Relaxed surfaces of Cd3As2S8 (P-4n2)

Miller indices refer to the conventional cell with roughly a = 8.3 Å, c = 9.8 Å. A slab's termination, or an adsorbate's site, needn't be the most stable one. Unless it was free, the lattice is the bulk crystal's, which may come from another functional.

A (111) slab (12 As, 18 Cd and 48 S atoms), relaxed in r2SCAN+rVV10:
78
Lattice="11.6416 0 0 5.8208 11.1197 0 0 0 27.9126" pbc="T T F"
S 12.995 8.54 6.942
S 6.817 8.354 6.97
S 9.556 2.59 7.057
S 4.131 2.62 7.299
Cd 14.156 6.721 8.102
S 7.213 4.871 8.17
S 10.522 10.512 8.192
Cd 8.478 7.117 8.391
S 16.296 10.63 8.357
Cd 11.476 2.178 8.536
As 11.686 8.781 8.646
As 8.478 3.191 8.835
S 13.144 4.6 8.791
As 5.808 8.845 8.795
As 3.093 3.095 8.998
S 10.723 6.92 9.267
S 4.416 7.313 9.614
S 7.181 1.743 9.748
S 1.734 1.568 9.931
Cd 8.891 10.542 10.071
Cd 14.557 10.941 10.207
S 10.015 3.77 10.296
Cd 5.85 5.324 10.267
S 13.052 8.895 10.426
S 7.23 8.692 10.458
S 4.372 3.38 10.785
S 12.739 5.302 12.131
S 10.216 11.072 12.218
S 7.386 5.359 12.27
S 16.013 10.897 12.287
Cd 8.757 3.134 12.397
Cd 11.683 9.018 12.555
Cd 2.963 3.82 12.867
S 4.819 7.23 13.361
S 1.696 1.654 13.461
S 10.235 7.159 13.458
S 7.442 1.578 13.831
As 14.659 11.076 13.946
As 5.973 5.52 13.956
As 11.625 5.52 13.956
As 8.839 11.084 13.966
S 7.442 9.463 14.081
S 10.235 3.882 14.455
S 13.338 9.387 14.452
S 4.819 3.81 14.552
Cd 14.605 7.221 15.046
Cd 11.683 2.023 15.358
Cd 8.757 7.906 15.515
S 4.372 0.144 15.625
S 7.386 5.682 15.643
S 16.036 11.089 15.695
S 12.739 5.739 15.781
S 4.372 7.661 17.127
S 1.41 2.145 17.487
S 7.23 2.349 17.454
Cd 5.85 5.716 17.645
S 10.015 7.271 17.617
Cd 2.915 0.099 17.706
Cd 8.891 0.499 17.841
S 13.376 9.473 17.982
S 7.181 9.298 18.165
S 4.416 3.728 18.299
S 10.723 4.121 18.646
As 14.735 7.946 18.914
As 5.808 2.196 19.118
S 13.144 6.441 19.121
As 8.478 7.85 19.078
As 11.686 2.26 19.266
Cd 11.476 8.863 19.377
Cd 8.478 3.924 19.522
S 4.654 0.411 19.556
S 10.522 0.529 19.721
S 7.213 6.17 19.743
Cd 2.515 4.32 19.811
S 15.773 8.421 20.614
S 6.817 2.687 20.942
S 9.556 8.45 20.856
S 1.353 2.501 20.971

A (112) slab (12 As, 18 Cd and 48 S atoms), relaxed in r2SCAN+rVV10 with the first 40 atoms held:
78
Lattice="11.6416 0 0 0 15.0098 0 0 0 25.8705" pbc="T T F"
S 1.429 4.805 10.892
Cd 8.731 6.558 10.907
S 1.519 8.874 10.864
Cd 8.731 14.063 10.907
S 1.56 12.208 10.976
S 1.087 1.034 11.137
S 6.908 4.888 11.06
As 2.91 10.48 11.087
As 8.731 10.452 11.11
S 7.381 8.724 11.221
S 7.25 1.117 11.304
Cd 2.91 6.869 11.289
S 7.34 12.058 11.332
Cd 2.91 14.374 11.289
S 4.302 10.372 12.705
S 10.081 9.992 12.779
As 5.839 0.704 12.935
As 11.624 0.704 12.935
S 10.213 2.385 12.862
Cd 0 4.456 12.935
Cd 0 11.961 12.935
S 4.733 13.885 12.893
S 4.733 2.532 12.977
S 10.213 14.032 13.008
S 10.081 6.425 13.091
S 4.302 6.046 13.166
S 7.34 4.359 14.538
S 7.25 0.291 14.567
Cd 2.91 2.044 14.582
S 7.381 7.694 14.65
Cd 2.91 9.548 14.582
S 1.087 0.373 14.734
As 2.91 5.937 14.784
As 8.731 5.965 14.761
S 6.908 11.529 14.811
S 1.56 4.209 14.895
Cd 8.731 2.354 14.963
S 1.519 7.544 15.006
Cd 8.731 9.859 14.963
S 1.429 11.612 14.978
As 7.372 14.924 6.986
S 7.001 2.018 7.41
S 7.04 5.685 7.592
S 5.188 13.968 7.595
S 7.831 10.268 7.901
Cd 8.585 3.939 8.359
S 8.8 13.935 8.389
S 3.956 0.043 8.86
Cd 6.576 12.288 8.863
As 0.217 5.126 8.996
S 9.561 10.403 8.993
S 4.176 3.851 9.144
S 4.401 7.099 9.167
S 10.636 3.263 9.312
As 5.708 5.331 9.264
S 10.579 6.911 9.345
Cd 5.882 9.073 9.267
S 4.122 10.911 9.251
Cd 5.582 1.873 9.541
Cd 5.582 14.544 16.33
S 10.579 9.506 16.526
S 4.122 5.506 16.62
Cd 5.882 7.345 16.604
As 5.708 11.087 16.606
S 10.636 13.154 16.558
S 4.401 9.319 16.703
S 4.176 12.566 16.727
S 9.561 6.014 16.878
As 0.217 11.291 16.875
S 3.956 1.365 17.011
Cd 6.576 4.129 17.008
S 8.8 2.482 17.481
Cd 8.585 12.479 17.512
S 7.831 6.149 17.969
S 5.188 2.449 18.276
S 7.04 10.733 18.279
S 7.001 14.399 18.46
As 7.372 1.493 18.884

A (001) slab (8 As, 12 Cd and 32 S atoms), relaxed in r2SCAN+rVV10:
52
Lattice="8.2319 0 0 0 8.2319 0 0 0 33.329" pbc="T T F"
S 6.391 4.165 7.905
As 5.055 2.557 7.981
S 2.318 5.312 8.015
S 2.051 7.398 7.979
S 6.051 0.594 8.225
Cd 0.4 4.298 9.168
Cd 0.067 8.188 9.353
Cd 3.963 7.928 9.555
S 0.324 2.176 10.58
S 4.047 1.965 10.748
S 4.439 5.768 10.678
S 8.16 6.171 10.876
As 2.154 2.075 11.805
As 6.193 6.103 11.861
S 2.11 4.027 12.826
S 6.319 4.133 12.878
S 1.813 0.353 13.038
S 6.376 7.852 13.099
Cd 4.085 8.196 14
Cd 4.211 4.076 14.264
Cd 0.095 4.066 14.48
S 0.374 6.352 15.428
S 7.975 1.798 15.458
S 4.242 1.964 15.645
S 4.07 6.198 15.636
As 6.209 2 16.663
As 2.116 6.139 16.666
S 6.149 0.046 17.693
S 2.152 8.106 17.684
S 5.996 3.742 17.901
S 2.318 4.373 17.871
Cd 0.05 4.021 18.849
Cd 0.04 8.137 19.065
Cd 4.152 0.03 19.329
S 4.496 5.972 20.23
S 3.763 2.303 20.291
S 0.089 2.006 20.503
S 8.215 6.029 20.451
As 2.041 1.962 21.524
As 6.245 6.155 21.468
S 6.177 4.188 22.453
S 2.151 0.069 22.581
S 1.94 3.792 22.749
S 6.58 7.908 22.651
Cd 4.42 0.153 23.774
Cd 4.159 4.049 23.976
Cd 8.05 3.716 24.161
S 3.522 6.297 25.104
S 7.036 1.798 25.314
As 1.559 7.293 25.348
S 4.95 2.065 25.35
S 8.182 5.957 25.424

A (111) slab (20 As, 30 Cd and 80 S atoms), relaxed in r2SCAN+rVV10 with the first 48 atoms held:
130
Lattice="11.6416 0 0 5.8208 11.1197 0 0 0 37.8318" pbc="T T F"
S 7.34 9.5 14.262
S 4.733 3.781 14.521
S 10.213 3.958 14.581
S 13.202 9.476 14.648
Cd 14.552 7.329 15.067
Cd 11.642 1.979 15.196
Cd 8.731 7.748 15.325
S 4.302 0.402 15.504
S 7.25 5.67 15.632
S 10.081 0.069 15.7
S 12.729 5.803 15.763
S 6.908 2.191 17.109
S 1.429 2.324 17.24
S 4.26 7.925 17.173
S 10.123 7.591 17.368
Cd 2.91 0.246 17.547
Cd 5.821 6.015 17.676
Cd 8.731 0.665 17.805
S 13.202 9.637 18.224
S 4.392 4.036 18.292
S 10.554 4.213 18.351
S 7.34 9.613 18.611
As 5.803 2.473 18.916
As 11.66 2.473 18.916
As 8.731 8.024 18.931
As 14.552 8.043 18.9
S 13.161 6.453 19.221
S 10.554 0.734 19.48
S 4.392 0.911 19.54
S 7.381 6.429 19.607
Cd 8.731 4.282 20.027
Cd 11.642 10.051 20.156
Cd 2.91 4.701 20.285
S 15.943 8.475 20.463
S 1.429 2.623 20.592
S 6.908 2.756 20.723
S 10.081 8.141 20.659
S 10.081 4.878 22.132
S 6.908 10.264 22.069
S 13.07 10.397 22.199
S 4.302 4.544 22.328
Cd 14.552 8.318 22.507
Cd 11.642 2.968 22.636
Cd 8.731 8.738 22.764
S 7.381 6.59 23.184
S 10.213 0.989 23.251
S 4.733 1.166 23.311
S 13.161 6.566 23.57
S 9.563 2.652 7.02
S 6.785 8.335 6.996
S 12.972 8.499 6.975
S 4.123 2.704 7.223
Cd 14.116 6.647 8.089
S 7.192 4.842 8.17
S 10.475 10.428 8.184
Cd 8.448 7.085 8.394
S 16.219 10.566 8.375
Cd 11.423 2.065 8.489
As 11.659 8.723 8.678
As 8.443 3.141 8.81
S 13.096 4.553 8.821
As 5.749 8.794 8.814
As 3.067 3.065 8.938
S 10.684 6.868 9.285
S 7.104 1.646 9.552
S 4.363 7.247 9.612
S 1.729 1.48 9.797
Cd 8.838 10.44 10.044
Cd 5.787 5.241 10.235
Cd 14.487 10.942 10.233
S 9.969 3.65 10.313
S 7.152 8.647 10.492
S 13.014 8.865 10.463
S 4.336 3.283 10.748
S 12.683 5.219 12.104
S 10.119 10.981 12.193
S 7.284 5.393 12.269
S 15.892 10.694 12.325
Cd 8.78 3.281 12.512
Cd 11.713 9.046 12.633
Cd 2.911 3.733 12.815
S 1.564 1.579 13.259
S 10.221 7.118 13.315
S 4.729 7.267 13.364
S 7.357 1.589 13.673
As 5.842 5.522 13.941
As 11.623 5.531 13.944
As 8.737 11.088 13.927
As 14.551 11.088 13.952
As 2.916 4.979 23.905
As 8.731 4.979 23.88
As 5.802 10.536 23.888
As 11.663 10.544 23.89
S 7.357 3.358 24.159
S 10.55 8.8 24.468
S 16.042 8.948 24.516
S 13.205 3.367 24.573
Cd 2.911 1.214 25.017
Cd 5.892 7.021 25.199
Cd 8.78 1.666 25.32
S 10.071 5.372 25.507
S 4.298 5.085 25.638
S 13.104 10.673 25.562
S 6.862 10.848 25.727
S 4.336 1.664 27.084
S 12.973 7.42 27.34
S 7.193 7.202 27.369
S 9.969 1.297 27.518
Cd 8.666 5.125 27.599
Cd 11.608 10.825 27.597
Cd 3.018 5.627 27.788
S 13.371 3.467 28.035
S 10.184 8.819 28.22
S 7.104 3.3 28.28
S 4.863 9.199 28.547
As 3.067 1.881 28.893
S 1.454 0.394 29.01
As 8.443 1.806 29.021
As 11.57 7.273 29.018
As 5.838 7.344 29.153
Cd 11.423 2.882 29.342
Cd 14.268 8.982 29.437
S 10.398 5.5 29.457
S 4.654 5.638 29.648
S 7.192 0.104 29.662
Cd 8.295 9.419 29.743
S 4.123 2.243 30.608
S 9.563 2.295 30.811
S 12.606 7.731 30.835
S 7.151 7.567 30.857
